Relaxed point defects in Hf6Al2N (Fm-3m)

Each is one defect in a periodic cell, named by the atoms that it adds and removes. Nearby atoms may have rearranged, and its site needn't be the most stable one. Unless it was free, the lattice is the bulk crystal's, which may come from another functional.

Cu in place of one Hf atom (Al12CuHf35N6), relaxed in r2SCAN:
54
Lattice="8.7396 4.3698 -4.3698 4.3698 -8.7396 -4.3698 -8.7396 4.3698 -4.3698" pbc="T T T"
Al 2.191 -2.182 -10.923
Al 6.539 -2.225 -10.88
Hf 4.505 0.014 -10.916
Al 2.218 2.158 -10.949
Hf 8.719 -2.231 -8.756
Hf 2.259 -0.007 -8.775
N -4.279 -4.37 -8.736
Cu -2.056 -4.38 -8.719
Hf 2.105 -4.371 -8.735
N 4.335 -4.366 -8.74
Hf 6.575 -4.365 -8.741
Hf 10.89 -4.361 -8.744
Hf -0.133 -2.246 -8.741
Hf 4.383 -2.135 -8.742
N 0.021 -0.048 -8.748
Hf -2.23 0.102 -8.735
Hf -0.012 2.204 -8.741
Hf 4.39 2.159 -8.731
Hf 2.15 4.268 -8.75
Hf 0.136 6.551 -8.749
Hf 6.519 0.015 -8.633
Al 2.197 -6.552 -6.553
Al 6.546 -6.505 -6.6
Hf -0.135 -4.371 -6.613
Hf 8.726 -4.383 -6.605
Al 2.16 -2.208 -6.585
Hf -4.381 0.014 -6.593
Hf 4.358 0.006 -6.57
Al 2.18 2.178 -6.564
Hf 0.013 4.377 -6.601
Hf 4.398 -4.37 -6.513
Al 6.55 -2.171 -6.543
Al -2.193 -2.118 -6.485
Hf -0.048 -0.007 -6.527
Hf 8.76 -0.004 -6.524
Al -2.21 2.219 -6.527
Al 6.588 2.214 -6.524
Hf -4.503 4.375 -6.489
Hf 4.349 4.39 -6.505
Hf 2.14 -0.001 -4.468
Hf 4.529 -6.556 -4.36
N 0.023 -4.367 -4.409
Hf 2.251 -4.446 -4.418
Hf 4.322 -2.209 -4.359
Hf -0.011 -2.143 -4.38
N -4.347 0.044 -4.368
Hf 6.629 0.04 -4.359
Hf 0.028 2.147 -4.366
Hf -4.505 2.248 -4.364
Hf 4.356 2.239 -4.353
N 4.391 0.012 -4.317
Hf -2.118 0.052 -4.289
Al 2.177 -2.251 -2.248
Hf 0.16 -0.006 -2.18

Cu in place of one Al atom (Al11CuHf36N6), relaxed in r2SCAN:
54
Lattice="8.7396 4.3698 -4.3698 4.3698 -8.7396 -4.3698 -8.7396 4.3698 -4.3698" pbc="T T T"
Al 2.189 -2.18 -10.92
Al 6.563 -2.179 -10.927
Hf 4.366 -0.004 -10.884
Al 2.19 2.187 -10.923
N -4.35 -4.351 -8.719
Hf 6.606 -4.362 -8.735
Hf 10.887 -4.359 -8.733
Hf 0.011 -2.222 -8.745
Hf 8.738 -2.225 -8.745
Hf 4.37 -2.141 -8.738
Hf -2.219 0.012 -8.748
N -0.014 -0.013 -8.722
Hf 2.225 -0.004 -8.731
Hf 6.524 -0.009 -8.728
Hf 4.367 2.149 -8.733
Hf 0.002 2.229 -8.733
Hf 2.147 4.366 -8.746
Hf 0.01 6.517 -8.73
Al 2.19 -6.552 -6.554
Hf 0.009 -4.372 -6.594
Hf 8.741 -4.373 -6.594
Cu -2.183 -2.183 -6.552
Al 2.178 -2.181 -6.553
Al 6.558 -2.183 -6.552
Hf -4.375 0.006 -6.592
Hf 4.37 0.003 -6.595
Al -2.177 2.178 -6.555
Al 2.189 2.184 -6.555
Al 6.563 2.191 -6.557
Hf 0.007 4.372 -6.6
Al 6.562 -6.55 -6.544
Hf 4.369 -4.364 -6.511
Hf 0.009 0.008 -6.513
Hf 8.739 0.009 -6.51
Hf -4.357 4.37 -6.511
Hf 4.38 4.364 -6.512
Hf 4.365 -6.512 -4.372
N -0.014 -4.352 -4.383
Hf 2.224 -4.36 -4.376
Hf 4.369 -2.225 -4.371
Hf 0.008 -2.141 -4.362
N -4.35 -0.016 -4.384
Hf -2.14 0.013 -4.356
Hf 2.148 0.005 -4.365
N 4.378 0.005 -4.368
Hf 6.606 -0.001 -4.373
Hf 0.013 2.145 -4.366
Hf -4.354 2.225 -4.377
Hf 4.377 2.234 -4.367
Hf -6.509 4.363 -4.377
Hf -2.222 4.368 -4.37
N 0.008 4.372 -4.371
Al 2.189 -2.182 -2.184
Hf 0.016 0.011 -2.22

Cu in place of one N atom (Al12CuHf36N5), relaxed in r2SCAN:
54
Lattice="8.7396 4.3698 -4.3698 4.3698 -8.7396 -4.3698 -8.7396 4.3698 -4.3698" pbc="T T T"
Al 2.185 -2.19 -10.916
Al 6.559 -2.188 -10.917
Al 2.183 2.188 -10.915
Hf 4.364 -0.001 -10.712
Cu -4.358 -4.362 -8.741
Hf -1.964 -4.367 -8.739
Hf 2.151 -4.366 -8.739
N 4.375 -4.368 -8.738
Hf 6.598 -4.368 -8.737
Hf 10.72 -4.374 -8.733
Hf 0.043 -2.21 -8.735
Hf 8.708 -2.217 -8.736
Hf 4.368 -2.15 -8.702
N 0.004 0.006 -8.735
Hf 2.222 0.012 -8.689
Hf 6.526 -0.002 -8.702
Hf -2.213 0.051 -8.73
Hf 0.007 2.232 -8.73
Hf 4.377 2.155 -8.699
Hf 2.157 4.338 -8.734
Hf -0.007 6.348 -8.735
Al 2.191 -6.547 -6.557
Al 6.562 -6.547 -6.559
Hf 0.047 -4.366 -6.586
Hf 8.707 -4.365 -6.581
Al -2.175 -2.176 -6.555
Al 2.192 -2.179 -6.556
Al 6.557 -2.185 -6.551
Hf -4.367 0.046 -6.585
Hf 4.376 -0.005 -6.598
Al -2.177 2.19 -6.557
Al 2.187 2.185 -6.551
Al 6.552 2.179 -6.554
Hf -0.002 4.337 -6.586
Hf 4.379 -4.332 -6.52
Hf 0.004 0.011 -6.509
Hf 8.748 -0.035 -6.521
Hf -4.326 4.369 -6.526
Hf 4.337 4.371 -6.518
Hf 4.377 -6.337 -4.367
N 0.003 -4.37 -4.369
Hf 2.221 -4.326 -4.37
Hf 0.001 -2.151 -4.411
Hf 4.374 -2.226 -4.378
N -4.366 0.003 -4.366
Hf -2.149 0.005 -4.407
Hf 2.157 -0.007 -4.415
N 4.374 -0.001 -4.372
Hf 6.591 -0.045 -4.378
Hf -4.322 2.221 -4.368
Hf 0.01 2.154 -4.403
Hf 4.336 2.215 -4.371
Hf 0.008 0 -2.397
Al 2.195 -2.181 -2.19

In in place of one Hf atom (Al12Hf35InN6), relaxed in r2SCAN:
54
Lattice="8.7396 4.3698 -4.3698 4.3698 -8.7396 -4.3698 -8.7396 4.3698 -4.3698" pbc="T T T"
Al 2.187 -2.179 -10.926
Al 6.546 -2.232 -10.873
Hf 4.454 0.006 -10.894
Al 2.195 2.168 -10.939
Hf 8.715 -2.228 -8.751
Hf 2.256 -0.004 -8.765
In -2.056 -4.369 -8.736
Hf 2.128 -4.371 -8.734
N 4.353 -4.367 -8.738
Hf 6.584 -4.366 -8.738
Hf 10.841 -4.361 -8.744
N 13.053 -4.367 -8.739
Hf -0.034 -2.205 -8.74
Hf 4.381 -2.133 -8.744
N 0.016 -0.014 -8.743
Hf -2.229 0.089 -8.735
Hf 4.385 2.15 -8.741
Hf -0.009 2.215 -8.74
Hf 2.148 4.281 -8.746
Hf 0.084 6.528 -8.741
Hf 6.518 0.011 -8.647
Al 2.191 -6.554 -6.551
Al 6.551 -6.501 -6.604
Hf -0.041 -4.369 -6.574
Hf 8.72 -4.381 -6.6
Al 2.179 -2.198 -6.573
Hf -4.372 0.006 -6.6
Hf 4.36 0.005 -6.58
Al 2.179 2.179 -6.565
Hf 0.011 4.379 -6.602
Hf 4.397 -4.371 -6.508
Al 6.549 -2.171 -6.544
Al -2.188 -2.119 -6.482
Hf -0.032 -0.01 -6.518
Hf 8.754 0.005 -6.515
Al -2.191 2.208 -6.538
Al 6.565 2.204 -6.534
Hf -4.404 4.374 -6.53
Hf 4.345 4.385 -6.508
Hf 2.14 -0.001 -4.455
Hf 4.47 -6.528 -4.365
N 0.015 -4.365 -4.378
Hf 2.25 -4.429 -4.408
Hf 4.337 -2.217 -4.356
Hf -0.003 -2.135 -4.372
N -4.354 0.013 -4.371
N 4.386 0.008 -4.352
Hf 6.626 0.03 -4.361
Hf 0.028 2.143 -4.365
Hf -4.411 2.208 -4.367
Hf 4.35 2.235 -4.354
Hf -2.12 0.042 -4.306
Al 2.182 -2.252 -2.246
Hf 0.1 -0.001 -2.208

In in place of one Al atom (Al11Hf36InN6), relaxed in r2SCAN:
54
Lattice="8.7396 4.3698 -4.3698 4.3698 -8.7396 -4.3698 -8.7396 4.3698 -4.3698" pbc="T T T"
Al 6.559 -2.18 -10.923
Hf 4.337 -0.034 -10.873
Al 2.195 2.188 -10.923
Hf 0.037 -2.235 -8.772
Hf -2.229 0.043 -8.778
N -4.35 -4.353 -8.719
Hf 6.609 -4.358 -8.729
Hf 8.748 -2.226 -8.735
Hf 4.353 -2.145 -8.73
N -0.014 -0.012 -8.723
Hf 2.22 -0.004 -8.731
Hf 6.509 -0.04 -8.697
Hf 4.338 2.138 -8.701
Hf 0.016 2.231 -8.744
Hf 2.147 4.376 -8.738
Hf -0.001 6.514 -8.739
Al 2.191 -6.551 -6.555
Hf 0.032 -4.404 -6.606
Hf 8.755 -4.362 -6.596
In -2.181 -2.183 -6.552
Al 2.174 -2.181 -6.553
Al 6.554 -2.182 -6.552
Hf -4.397 0.035 -6.606
Hf 4.353 -0.006 -6.59
Al -2.173 2.179 -6.559
Al 6.559 2.188 -6.556
Hf 0.009 4.37 -6.602
Al -2.18 6.551 -6.556
Al 6.566 -6.546 -6.544
Hf 4.357 -4.354 -6.514
Hf 0.036 0.037 -6.5
Hf 8.748 0 -6.51
Al 2.19 2.19 -6.547
Hf -4.344 4.36 -6.516
Hf 4.368 4.372 -6.51
Hf 4.343 -6.499 -4.399
N -0.015 -4.353 -4.383
Hf 2.219 -4.36 -4.377
Hf 4.356 -2.222 -4.382
N -4.35 -0.016 -4.383
N 4.38 0.008 -4.369
Hf 6.609 -0.006 -4.378
Hf -4.355 2.219 -4.381
Hf 0.026 2.15 -4.355
Hf 4.38 2.237 -4.366
Hf -6.497 4.337 -4.402
Hf -2.219 4.353 -4.381
N 0.01 4.373 -4.373
Hf 6.518 4.373 -4.372
Hf 0.032 -2.13 -4.332
Hf -2.128 0.038 -4.331
Hf 2.15 0.016 -4.35
Al 2.19 -2.18 -2.185
Hf 0.015 0.014 -2.215

In in place of one N atom (Al12Hf36InN5), relaxed in r2SCAN:
54
Lattice="8.7396 4.3698 -4.3698 4.3698 -8.7396 -4.3698 -8.7396 4.3698 -4.3698" pbc="T T T"
Al 2.179 2.201 -10.911
Hf 4.335 -0.137 -10.765
Hf 2.159 -4.336 -8.763
Hf 6.506 -0.024 -8.774
Hf 4.358 2.146 -8.793
Hf 0.04 2.274 -8.758
Hf 6.635 -4.356 -8.742
Hf -0.027 -2.234 -8.694
Hf 4.383 -2.177 -8.681
Hf 8.788 -2.243 -8.694
N 0.027 0.012 -8.714
Hf 2.227 -0.016 -8.721
N 8.71 -0.044 -8.715
N 4.349 4.341 -8.687
Hf 2.142 4.408 -8.717
Hf -2.164 0.161 -8.65
Hf -0.039 6.403 -8.611
Hf 0.127 -4.437 -6.568
Al -2.249 -2.193 -6.62
Al 2.207 -2.189 -6.61
Al 6.594 -2.168 -6.561
Hf 4.399 0.016 -6.635
Al 2.219 2.19 -6.563
Al 6.535 2.159 -6.566
Hf 0.019 4.312 -6.559
Al 2.292 -6.632 -6.465
Al 6.487 -6.633 -6.469
Hf 8.659 -4.395 -6.534
Hf 4.41 -4.298 -6.541
Hf 0.037 0.099 -6.521
Hf 8.732 0.057 -6.514
Hf -4.449 0.303 -6.496
Al -2.15 2.24 -6.537
Hf -4.385 4.309 -6.496
Hf 4.409 4.315 -6.485
Al -2.229 6.498 -6.499
Al 2.219 6.497 -6.496
In 4.404 -8.377 -4.693
Hf -0.093 -2.236 -4.674
Hf 4.409 -2.216 -4.456
Hf 2.194 -0.095 -4.506
Hf -2.191 -0.017 -4.531
N 4.392 -0.026 -4.375
Hf 6.595 -0.022 -4.35
Hf 0.046 2.162 -4.4
N 0.027 4.351 -4.355
Hf 2.166 -4.177 -4.339
Hf -4.217 2.19 -4.277
Hf 4.273 2.157 -4.325
Hf -6.245 4.172 -4.201
Hf 6.286 4.182 -4.203
Hf 4.334 -5.94 -4.14
Hf -0.034 -0.267 -2.749
Al 2.137 -2.13 -2.167

Ru in place of one Hf atom (Al12Hf35N6Ru), relaxed in r2SCAN:
54
Lattice="8.7396 4.3698 -4.3698 4.3698 -8.7396 -4.3698 -8.7396 4.3698 -4.3698" pbc="T T T"
Hf 4.455 0.006 -10.909
Al 2.215 2.165 -10.939
Hf 8.727 -2.238 -8.751
Hf 2.244 -0.013 -8.766
Hf -0.157 -2.261 -8.743
Hf 4.384 -2.139 -8.748
N 0.016 -0.041 -8.747
Hf 6.527 0.003 -8.657
Hf -2.228 0.091 -8.732
Hf 4.392 2.144 -8.739
Hf -0.011 2.215 -8.744
Hf 2.158 4.287 -8.742
Hf 0.085 6.54 -8.746
Hf -0.152 -4.372 -6.63
Hf 8.724 -4.382 -6.608
Al 2.157 -2.211 -6.586
Hf -4.383 0.005 -6.597
Hf 4.359 0.004 -6.585
Al 2.178 2.178 -6.564
Hf 0.014 4.378 -6.601
Hf 4.391 -4.379 -6.516
Al 6.548 -2.175 -6.548
Al -2.205 -2.144 -6.511
Hf -0.049 -0.006 -6.523
Hf 8.761 -0.001 -6.514
Al -2.213 2.217 -6.529
Al 6.585 2.2 -6.535
Hf -4.527 4.373 -6.479
Hf 4.357 4.381 -6.502
Al -2.18 6.546 -6.546
Al 2.158 6.529 -6.529
Hf 2.142 -0.008 -4.461
Hf 4.472 -6.549 -4.366
N 0.024 -4.372 -4.404
Hf 2.242 -4.428 -4.413
Hf 4.321 -2.216 -4.364
Hf -0.013 -2.143 -4.375
N -4.346 0.035 -4.367
Hf 6.613 0.026 -4.357
Hf 0.022 2.147 -4.361
Hf 4.354 2.238 -4.358
Hf -4.522 2.26 -4.367
N -8.563 4.365 -4.365
Ru -6.354 4.364 -4.364
Hf -2.285 4.369 -4.369
N -0.045 4.372 -4.372
Hf 2.211 4.375 -4.375
Hf 6.544 4.371 -4.371
Hf -2.128 0.043 -4.312
N 4.386 0.008 -4.329
Al 2.165 -2.229 -2.225
Hf 0.102 -0.004 -2.19
Al -2.173 2.191 -2.191
Al 2.16 2.214 -2.214

Ru in place of one Al atom (Al11Hf36N6Ru), relaxed in r2SCAN:
54
Lattice="8.7396 4.3698 -4.3698 4.3698 -8.7396 -4.3698 -8.7396 4.3698 -4.3698" pbc="T T T"
Al 2.19 -2.174 -10.923
Hf 4.393 0.02 -10.896
Al 2.166 2.186 -10.921
Hf 8.721 -2.229 -8.764
Hf 6.535 0.017 -8.752
Hf 4.392 2.161 -8.754
Hf 2.141 4.347 -8.761
N -4.36 -4.362 -8.733
N 4.375 -4.366 -8.738
Hf -2.155 -4.348 -8.725
Hf 2.143 -4.349 -8.722
Hf 10.882 -4.344 -8.713
Hf -0.008 -2.208 -8.722
Hf 4.392 -2.137 -8.749
Hf -2.21 -0.012 -8.724
N -0.002 -0.004 -8.732
Hf 2.24 -0.006 -8.729
Hf -0.022 2.23 -8.709
Hf 0.027 6.516 -8.713
Al 2.187 -6.555 -6.551
Hf 8.718 -4.397 -6.597
Hf -0.007 -4.347 -6.578
Ru -2.169 -2.179 -6.556
Al 2.211 -2.182 -6.554
Al 6.567 -2.184 -6.552
Hf -4.351 -0.014 -6.576
Hf 4.392 0.013 -6.597
Al 2.19 2.188 -6.562
Hf -0.001 4.374 -6.593
Al 2.196 6.541 -6.56
Hf 4.386 -4.38 -6.508
Hf -0.009 -0.015 -6.528
Hf 8.721 0.028 -6.507
Al -2.187 2.203 -6.547
Al 6.566 2.194 -6.536
Hf 4.397 4.348 -6.512
Hf -4.379 4.389 -6.507
Hf 4.387 -6.529 -4.352
N 0 -4.363 -4.373
Hf 2.239 -4.361 -4.374
Hf -0.007 -2.157 -4.387
Hf 4.386 -2.227 -4.354
N -4.361 -0.002 -4.374
Hf -2.155 -0.01 -4.388
Hf 2.143 -0.014 -4.387
N 4.375 0.002 -4.369
Hf 6.601 0.004 -4.362
Hf -0.009 2.141 -4.385
Hf -4.357 2.238 -4.376
Hf 4.369 2.228 -4.37
Hf 2.231 4.366 -4.37
Al 2.187 -2.184 -2.179
Hf 0.013 0.011 -2.234
Al 2.183 2.182 -2.198

Ru in place of one N atom (Al12Hf36N5Ru), relaxed in r2SCAN:
54
Lattice="8.7396 4.3698 -4.3698 4.3698 -8.7396 -4.3698 -8.7396 4.3698 -4.3698" pbc="T T T"
Al 2.158 2.205 -10.897
Hf 4.362 -0.005 -10.703
Hf 0.043 -2.213 -8.736
Hf 4.363 -2.154 -8.696
Hf 8.698 -2.217 -8.741
N 0 0.004 -8.736
Hf 2.214 0.005 -8.685
Hf 6.522 -0.002 -8.697
Hf -2.214 0.055 -8.734
Hf 0 2.226 -8.729
Hf 4.37 2.153 -8.696
Hf 2.152 4.327 -8.738
Hf -0.008 6.333 -8.735
Hf 0.041 -4.371 -6.587
Hf 8.697 -4.366 -6.583
Al 2.184 -2.184 -6.557
Al 6.555 -2.187 -6.554
Hf -4.37 0.044 -6.587
Hf 4.37 -0.011 -6.595
Al -2.185 2.187 -6.555
Al 2.185 2.184 -6.553
Al 6.528 2.157 -6.575
Hf -0.007 4.326 -6.585
Hf 4.376 -4.326 -6.524
Al -2.158 -2.157 -6.535
Hf 0 0.011 -6.514
Hf 8.739 -0.044 -6.522
Hf -4.327 4.366 -6.526
Hf 4.328 4.371 -6.522
Al -2.211 6.527 -6.527
Al 2.203 6.527 -6.527
Hf 4.378 -6.333 -4.375
N 0 -4.37 -4.37
Hf 2.218 -4.327 -4.372
Hf 0 -2.153 -4.414
Hf 4.37 -2.226 -4.381
Hf 6.584 -0.055 -4.375
N -4.37 0.001 -4.369
Hf -2.152 0.002 -4.412
Hf 2.155 -0.005 -4.425
N 4.37 -0.004 -4.374
Hf -4.328 2.217 -4.368
Hf 0.007 2.154 -4.414
Hf 4.327 2.213 -4.373
Hf -6.336 4.372 -4.372
Hf -2.223 4.371 -4.371
N 0 4.37 -4.37
Hf 2.223 4.368 -4.368
Hf 6.336 4.368 -4.368
Hf 0.008 0.005 -2.406
Al 2.212 -2.205 -2.213
Al -2.203 2.213 -2.213
Al 2.211 2.213 -2.213
Ru 0 0 0

Fe in place of one Hf atom (Al12FeHf35N6, net moment 0.2 μB), relaxed in r2SCAN:
54
Lattice="8.7396 4.3698 -4.3698 4.3698 -8.7396 -4.3698 -8.7396 4.3698 -4.3698" pbc="T T T"
Hf 4.475 0.007 -10.91
Al 2.211 2.163 -10.945
Hf 8.723 -2.234 -8.752
Hf 2.247 -0.012 -8.768
Hf -0.128 -2.263 -8.742
Hf 4.383 -2.138 -8.742
N 0.014 -0.05 -8.747
Hf 6.517 0.008 -8.66
Hf -2.232 0.081 -8.733
Hf -0.012 2.208 -8.745
Hf 4.384 2.151 -8.735
Hf 2.147 4.29 -8.748
Hf 0.105 6.541 -8.747
Hf -0.131 -4.373 -6.631
Hf 8.727 -4.383 -6.605
Al 2.161 -2.209 -6.582
Hf -4.386 0.01 -6.596
Hf 4.358 0.005 -6.577
Al 2.179 2.177 -6.563
Hf 0.013 4.372 -6.602
Al -2.178 6.55 -6.55
Hf 4.392 -4.374 -6.514
Al 6.549 -2.177 -6.547
Al -2.203 -2.14 -6.51
Hf -0.045 -0.007 -6.525
Hf 8.754 -0.005 -6.521
Al -2.209 2.212 -6.531
Al 6.58 2.205 -6.533
Hf -4.498 4.372 -6.476
Hf 4.354 4.383 -6.505
Al 2.164 6.528 -6.528
Hf 2.137 -0.007 -4.451
Hf 4.487 -6.548 -4.364
N 0.017 -4.37 -4.413
Hf 2.24 -4.431 -4.413
Hf 4.325 -2.215 -4.363
Hf -0.016 -2.144 -4.38
N -4.353 0.043 -4.37
Hf 6.617 0.029 -4.358
Hf 0.022 2.144 -4.366
Hf 4.357 2.236 -4.357
Hf -4.501 2.261 -4.367
N -8.629 4.367 -4.367
Fe -6.45 4.364 -4.364
Hf -2.258 4.366 -4.366
N -0.029 4.372 -4.372
Hf 2.212 4.373 -4.373
Hf 6.534 4.373 -4.373
Hf -2.13 0.043 -4.309
N 4.383 0.008 -4.319
Al 2.167 -2.229 -2.229
Hf 0.118 -0.006 -2.192
Al -2.175 2.188 -2.188
Al 2.168 2.214 -2.214

Fe in place of one Al atom (Al11FeHf36N6, net moment 2.3 μB), relaxed in r2SCAN:
54
Lattice="8.7396 4.3698 -4.3698 4.3698 -8.7396 -4.3698 -8.7396 4.3698 -4.3698" pbc="T T T"
Al 2.189 -2.179 -10.924
Hf 4.385 0.013 -10.888
Al 2.184 2.186 -10.922
N -4.361 -4.362 -8.732
Hf -2.145 -4.356 -8.729
Hf 2.146 -4.363 -8.731
N 4.377 -4.367 -8.74
Hf 6.603 -4.364 -8.734
Hf 10.884 -4.359 -8.731
Hf -0.003 -2.218 -8.728
Hf 8.737 -2.227 -8.747
Hf 4.379 -2.138 -8.744
Hf -2.217 -0.007 -8.728
N -0.001 -0.002 -8.733
Hf 2.235 -0.001 -8.735
Hf 6.526 0.008 -8.744
Hf -0.002 2.232 -8.725
Hf 4.385 2.153 -8.748
Hf 2.144 4.365 -8.746
Hf 0.012 6.514 -8.729
Al 2.188 -6.554 -6.552
Hf -0.002 -4.354 -6.589
Hf 8.737 -4.38 -6.597
Fe -2.177 -2.18 -6.555
Al 2.195 -2.181 -6.554
Al 6.564 -2.184 -6.552
Hf -4.358 -0.006 -6.588
Hf 4.378 0.007 -6.598
Al -2.182 2.19 -6.552
Al 2.189 2.188 -6.556
Al 6.561 2.189 -6.551
Hf 0 4.374 -6.597
Al 2.191 6.555 -6.555
Hf 4.377 -4.374 -6.509
Hf -0.004 -0.008 -6.517
Hf 8.737 0.012 -6.507
Hf -4.372 4.376 -6.509
Hf 4.382 4.364 -6.509
Hf 4.382 -6.517 -4.358
N -0.001 -4.362 -4.372
Hf 2.233 -4.363 -4.373
Hf 4.377 -2.227 -4.363
Hf -0.003 -2.147 -4.381
N -4.361 -0.003 -4.373
Hf -2.145 -0.004 -4.378
Hf 2.146 -0.005 -4.373
N 4.377 0.004 -4.369
Hf 6.603 -0.001 -4.371
Hf -0.001 2.143 -4.372
Hf -4.36 2.233 -4.372
Hf 4.37 2.231 -4.37
Al 2.187 -2.183 -2.181
Hf 0.01 0.006 -2.228
Al 2.188 2.186 -2.186

Fe in place of one N atom (Al12FeHf36N5), relaxed in r2SCAN:
54
Lattice="8.7396 4.3698 -4.3698 4.3698 -8.7396 -4.3698 -8.7396 4.3698 -4.3698" pbc="T T T"
Al 2.161 2.204 -10.901
Hf 4.365 -0.004 -10.787
Hf 0.03 -2.221 -8.738
Hf 8.71 -2.221 -8.741
Hf 4.367 -2.146 -8.708
Hf -2.222 0.037 -8.737
N 0 -0.004 -8.744
Hf 2.222 0.003 -8.703
Hf 6.518 0 -8.71
Hf 4.371 2.148 -8.71
Hf 0 2.222 -8.735
Hf 2.148 4.34 -8.74
Hf -0.004 6.417 -8.735
Hf 0.03 -4.371 -6.591
Hf 8.709 -4.368 -6.591
Al 2.186 -2.183 -6.556
Al 6.554 -2.186 -6.553
Hf -4.371 0.03 -6.592
Hf 4.37 -0.005 -6.591
Al -2.184 2.186 -6.556
Al 2.184 2.183 -6.554
Al 6.531 2.161 -6.574
Hf -0.003 4.339 -6.593
Hf 4.373 -4.339 -6.516
Al -2.161 -2.161 -6.536
Hf 0 0.005 -6.518
Hf 8.74 -0.03 -6.518
Hf -4.339 4.368 -6.518
Hf 4.34 4.371 -6.518
Al -2.208 6.53 -6.53
Al 2.204 6.53 -6.53
Hf 4.374 -6.417 -4.374
N 0 -4.37 -4.37
Hf 2.222 -4.34 -4.37
Hf 4.37 -2.222 -4.374
Hf -0.001 -2.148 -4.4
N -4.37 0 -4.37
Hf -2.148 0 -4.399
Hf 2.148 -0.003 -4.406
N 4.37 0.004 -4.366
Hf 6.592 -0.037 -4.373
Hf 0.003 2.146 -4.401
Hf -4.34 2.221 -4.368
Hf 4.339 2.221 -4.372
Hf -6.419 4.371 -4.371
Hf -2.219 4.37 -4.37
N 0 4.37 -4.37
Hf 2.219 4.37 -4.37
Hf 6.419 4.369 -4.369
Hf 0.004 0.004 -2.323
Al 2.209 -2.204 -2.209
Al -2.204 2.209 -2.209
Al 2.208 2.21 -2.21
Fe 0 0 0

V in place of one Hf atom (Al12Hf35N6V, net moment 1.1 μB), relaxed in r2SCAN:
54
Lattice="8.7396 4.3698 -4.3698 4.3698 -8.7396 -4.3698 -8.7396 4.3698 -4.3698" pbc="T T T"
Hf 4.427 0.002 -10.893
Al 2.207 2.171 -10.935
Hf 2.238 -0.01 -8.753
Hf -0.096 -2.255 -8.742
Hf 8.739 -2.235 -8.747
Hf 4.382 -2.14 -8.742
N 0.008 -0.028 -8.748
Hf 6.521 0.001 -8.683
Hf -2.229 0.06 -8.733
Hf 4.383 2.144 -8.737
Hf -0.008 2.218 -8.742
Hf 2.151 4.313 -8.741
Hf 0.057 6.523 -8.741
Hf -0.095 -4.371 -6.624
Hf 8.74 -4.378 -6.605
Al 2.165 -2.202 -6.576
Hf -4.376 0.006 -6.596
Hf 4.362 0.002 -6.588
Al 2.182 2.18 -6.561
Hf 0.012 4.372 -6.6
Hf 4.386 -4.373 -6.513
Al -2.194 -2.174 -6.543
Al 6.552 -2.179 -6.55
Hf -0.031 -0.005 -6.522
Hf 8.753 -0.003 -6.513
Al -2.205 2.206 -6.537
Al 6.577 2.196 -6.541
Hf -4.466 4.373 -6.485
Hf 4.369 4.377 -6.504
Al -2.179 6.55 -6.55
Al 2.176 6.55 -6.55
Hf 4.433 -6.527 -4.37
N 0.012 -4.373 -4.393
Hf 2.235 -4.402 -4.397
Hf 4.339 -2.218 -4.365
Hf -0.006 -2.144 -4.376
N -4.358 0.023 -4.366
Hf 2.141 -0.006 -4.43
Hf 6.608 0.014 -4.36
Hf 0.016 2.143 -4.366
Hf 4.37 2.235 -4.362
Hf -4.465 2.255 -4.369
N -8.628 4.368 -4.368
V -6.521 4.368 -4.368
Hf -2.255 4.369 -4.369
N -0.023 4.371 -4.371
Hf 2.219 4.372 -4.372
Hf 6.55 4.372 -4.372
Hf -2.135 0.027 -4.338
N 4.378 0.008 -4.342
Al 2.176 -2.196 -2.196
Hf 0.063 0 -2.212
Al -2.176 2.19 -2.19
Al 2.177 2.19 -2.19

V in place of one Al atom (Al11Hf36N6V, net moment 0.9 μB), relaxed in r2SCAN:
54
Lattice="8.7396 4.3698 -4.3698 4.3698 -8.7396 -4.3698 -8.7396 4.3698 -4.3698" pbc="T T T"
Hf 4.389 0.017 -10.889
Al 2.174 2.184 -10.923
Hf 6.52 0.015 -8.755
Hf 4.389 2.15 -8.756
Hf 2.142 -4.36 -8.724
Hf 6.597 -4.366 -8.731
Hf 10.878 -4.364 -8.736
Hf -2.15 -4.347 -8.723
Hf -0.012 -2.22 -8.723
Hf 8.735 -2.232 -8.749
Hf 4.378 -2.14 -8.748
Hf -2.223 -0.017 -8.722
N 0.001 0.004 -8.744
Hf 2.234 0.001 -8.74
N 8.743 -0.004 -8.736
Hf -0.005 2.232 -8.721
Hf 2.138 4.366 -8.745
N 4.366 4.374 -8.735
Hf 0.005 6.509 -8.733
Hf 8.735 -4.388 -6.602
Hf -0.013 -4.347 -6.589
V -2.18 -2.181 -6.558
Al 2.205 -2.184 -6.556
Al 6.565 -2.187 -6.553
Hf -4.353 -0.016 -6.589
Hf 4.378 0.009 -6.599
Al -2.188 2.2 -6.552
Al 2.184 2.192 -6.557
Hf -0.011 4.375 -6.597
Al 2.185 6.545 -6.554
Al -2.186 6.557 -6.562
Hf 4.377 -4.383 -6.511
Hf -0.012 -0.017 -6.519
Hf 8.735 0.009 -6.507
Al 6.555 2.185 -6.545
Hf -4.386 4.376 -6.511
Hf 4.375 4.363 -6.509
Hf 4.386 -6.521 -4.354
Hf 2.233 -4.369 -4.371
Hf -0.013 -2.15 -4.392
Hf 4.377 -2.228 -4.357
Hf -2.15 -0.017 -4.393
Hf 2.142 -0.016 -4.38
N 4.372 0.001 -4.37
Hf 6.597 -0.009 -4.374
Hf -0.016 2.141 -4.376
Hf -4.369 2.234 -4.369
Hf 4.359 2.227 -4.375
N 0.002 4.37 -4.371
N 8.736 4.365 -4.374
Al 2.181 -2.188 -2.18
Hf 0.001 -0.001 -2.234
Al -2.189 2.18 -2.182
Al 2.182 2.182 -2.2
